Relaxed structures: I4/mmm Y2BiO2(103) on Im-3m Mo(110)

3 cells of Y2BiO2(103) on 14 of Mo(110), with [33-1] along [3-35]; the film is strained by −1.1% and −3.0% in the plane and +2.7% along its normal. The learned potential PET-MAD placed the film on the substrate, for up to three pairs of terminations. DFT then relaxed up to 6 Å on each side of the interface, with the rest of the substrate held and the rest of the film rigid, and the same atoms of each slab alone.

The interface (12 Bi, 84 Mo, 24 O and 24 Y atoms), relaxed in r2SCAN+rVV10:
144
Lattice="-0.909 10.284 0 -9.0899 -5.142 0 0 0 38.4" pbc="T T F"
Mo -8.182 -3.854 7.421
Mo -9.091 -1.283 7.421
Mo -6.364 -1.283 7.421
Mo -3.637 -1.283 7.421
Mo -7.273 1.288 7.421
Mo -4.546 1.288 7.421
Mo -1.819 1.288 7.421
Mo -8.182 3.859 7.421
Mo -5.455 3.859 7.421
Mo -2.728 3.859 7.421
Mo -6.364 6.43 7.421
Mo -3.637 6.43 7.421
Mo -0.91 6.43 7.421
Mo -1.819 9.001 7.421
Mo -7.272 -2.571 9.541
Mo -4.545 -2.571 9.541
Mo -8.181 0 9.541
Mo -5.454 0 9.541
Mo -2.727 0 9.541
Mo 0 0 9.541
Mo -9.09 2.571 9.541
Mo -6.363 2.571 9.541
Mo -3.636 2.571 9.541
Mo -0.909 2.571 9.541
Mo -7.272 5.142 9.541
Mo -4.545 5.142 9.541
Mo -1.818 5.142 9.541
Mo -2.727 7.713 9.541
Mo -8.181 -3.857 11.767
Mo -9.09 -1.286 11.767
Mo -6.363 -1.286 11.767
Mo -3.636 -1.285 11.767
Mo -7.272 1.285 11.767
Mo -4.545 1.286 11.767
Mo -1.818 1.285 11.767
Mo -8.181 3.857 11.767
Mo -5.454 3.857 11.767
Mo -2.727 3.856 11.767
Mo -6.363 6.427 11.767
Mo -3.636 6.428 11.767
Mo -0.909 6.428 11.767
Mo -1.818 8.998 11.767
Mo -7.272 -2.572 13.987
Mo -4.551 -2.567 13.999
Mo -8.173 -0.002 13.995
Mo -5.442 -0.011 13.994
Mo -2.731 0.012 13.984
Mo -0.011 0.008 13.981
Mo -9.084 2.574 13.973
Mo -6.352 2.569 13.982
Mo -3.638 2.575 13.996
Mo -0.905 2.58 13.992
Mo -4.548 5.144 13.996
Mo -1.819 5.139 13.98
Mo -7.274 5.155 13.995
Mo -2.732 7.71 13.99
Mo -1.853 8.985 16.142
Mo -8.196 -3.833 16.226
Mo -9.068 -1.282 16.185
Mo -6.36 -1.284 16.247
Mo -3.614 -1.308 16.236
Mo -7.253 1.259 16.165
Mo -4.546 1.292 16.222
Mo -1.827 1.297 16.24
Mo -8.171 3.875 16.175
Mo -5.466 3.866 16.225
Mo -2.733 3.857 16.235
Mo -6.368 6.432 16.239
Mo -3.645 6.437 16.197
Mo -0.909 6.412 16.187
Mo -9.055 2.607 18.161
Mo -6.363 2.575 18.345
Mo -1.805 5.089 18.259
Mo -0.936 10.202 18.305
Mo -7.386 -2.606 18.371
Mo -5.47 -0.047 18.353
Mo -2.637 0.059 18.36
Mo -4.591 5.168 18.392
Mo -5.318 7.767 18.421
Mo -8.085 0.065 18.526
Mo -3.695 2.614 18.467
Mo -0.959 2.601 18.453
Mo -7.287 5.19 18.462
Mo -2.66 7.68 18.525
O -4.738 -1.139 20.22
O -8.016 0.51 20.561
O -2.283 7.533 20.569
Bi -8.329 -4.555 20.835
Bi -5.977 3.88 20.837
Bi -2.6 1.922 20.979
Y -5.651 -3.003 21.294
Y -8.957 -1.324 21.336
Y -5.97 0.478 21.338
Y -9.302 2.147 21.266
Y -3.234 5.607 21.275
Y -2.68 -1.249 21.371
O -1.181 5.456 21.997
O -6.87 -1.378 22.072
O -4.525 7.2 22.056
O -3.492 5.071 23.43
O -9.226 -1.774 23.48
O -6.813 6.775 23.454
Bi -7.476 1.599 24.125
Bi -1.675 8.446 24.113
Y -7.147 -1.849 24.247
Bi -4.154 -0.126 24.166
Y -1.123 1.502 24.243
Y -4.456 3.212 24.238
Y -7.791 4.927 24.243
Y -1.417 5.018 24.208
Y -4.744 6.718 24.238
O -8.142 -3.722 24.958
O -2.387 3.143 24.952
O -5.717 4.845 24.956
O -1.343 1.088 26.398
O -4.676 2.802 26.398
O -8.009 4.516 26.398
Y -8.36 -4.123 27.144
Y -2.31 -0.765 27.138
Y -5.643 0.949 27.138
Y -8.976 2.663 27.138
Y -2.603 2.733 27.144
Y -5.937 4.447 27.144
Bi -5.342 -2.462 27.239
Bi -8.675 -0.748 27.239
Bi -2.918 6.108 27.239
O -3.578 0.863 27.898
O -6.911 2.577 27.898
O -1.154 9.433 27.898
O -2.488 -1.106 29.376
O -5.821 0.608 29.376
O -9.154 2.322 29.376
Y -3.753 0.533 30.05
Y -7.086 2.247 30.05
Y -1.329 9.103 30.05
Bi -0.727 2.264 30.192
Bi -4.059 3.978 30.192
Bi -7.393 5.692 30.192
Y -6.737 -1.165 30.27
Y -0.98 5.691 30.27
Y -4.313 7.405 30.27
O -4.677 -1.258 30.999
O -8.01 0.456 30.999
O -2.253 7.312 30.999

The strained slab of I4/mmm Y2BiO2(103) alone (12 Bi, 24 O and 24 Y atoms), relaxed in r2SCAN+rVV10:
60
Lattice="-0.909 10.284 0 -9.0899 -5.142 0 0 0 24" pbc="T T F"
O -4.796 -1.348 6.734
O -8.146 0.311 6.697
O -2.403 7.177 6.698
Y -2.74 -1.479 7.446
Y -6.095 0.253 7.445
Y -9.438 1.913 7.412
Bi -6.592 3.796 7.418
Bi -9.418 5.261 7.42
Y -9.071 -1.502 7.628
Y -3.345 5.37 7.63
Y -5.727 -3.147 7.66
Bi -3.08 1.848 7.683
O -7.013 -1.528 8.324
O -1.276 5.259 8.276
O -4.57 7.025 8.322
O -9.263 -1.83 9.771
O -3.512 5.032 9.773
O -6.821 6.785 9.811
Bi -1.727 8.331 10.449
Bi -4.187 -0.248 10.506
Y -1.149 1.445 10.536
Bi -7.519 1.491 10.453
Y -4.482 3.163 10.538
Y -7.804 4.897 10.53
Y -1.445 4.941 10.523
Y -7.208 -1.897 10.551
Y -4.762 6.662 10.551
O -8.162 -3.75 11.289
O -2.404 3.099 11.29
O -5.733 4.819 11.289
O -1.363 1.048 12.713
O -4.696 2.762 12.713
O -8.029 4.476 12.713
Y -8.381 -4.164 13.459
Y -2.33 -0.805 13.453
Y -5.663 0.909 13.453
Y -8.996 2.623 13.453
Y -2.624 2.692 13.459
Y -5.957 4.406 13.459
Bi -5.362 -2.503 13.554
Bi -8.695 -0.789 13.554
Bi -2.938 6.067 13.554
O -3.598 0.822 14.213
O -6.931 2.536 14.213
O -1.174 9.392 14.213
O -2.508 -1.147 15.691
O -5.841 0.567 15.691
O -9.174 2.281 15.691
Y -3.773 0.493 16.365
Y -7.106 2.207 16.365
Y -1.349 9.063 16.365
Bi -0.747 2.223 16.507
Bi -4.08 3.937 16.507
Bi -7.413 5.651 16.507
Y -6.757 -1.206 16.585
Y -1 5.65 16.585
Y -4.333 7.364 16.585
O -4.697 -1.299 17.314
O -8.03 0.415 17.314
O -2.273 7.271 17.314
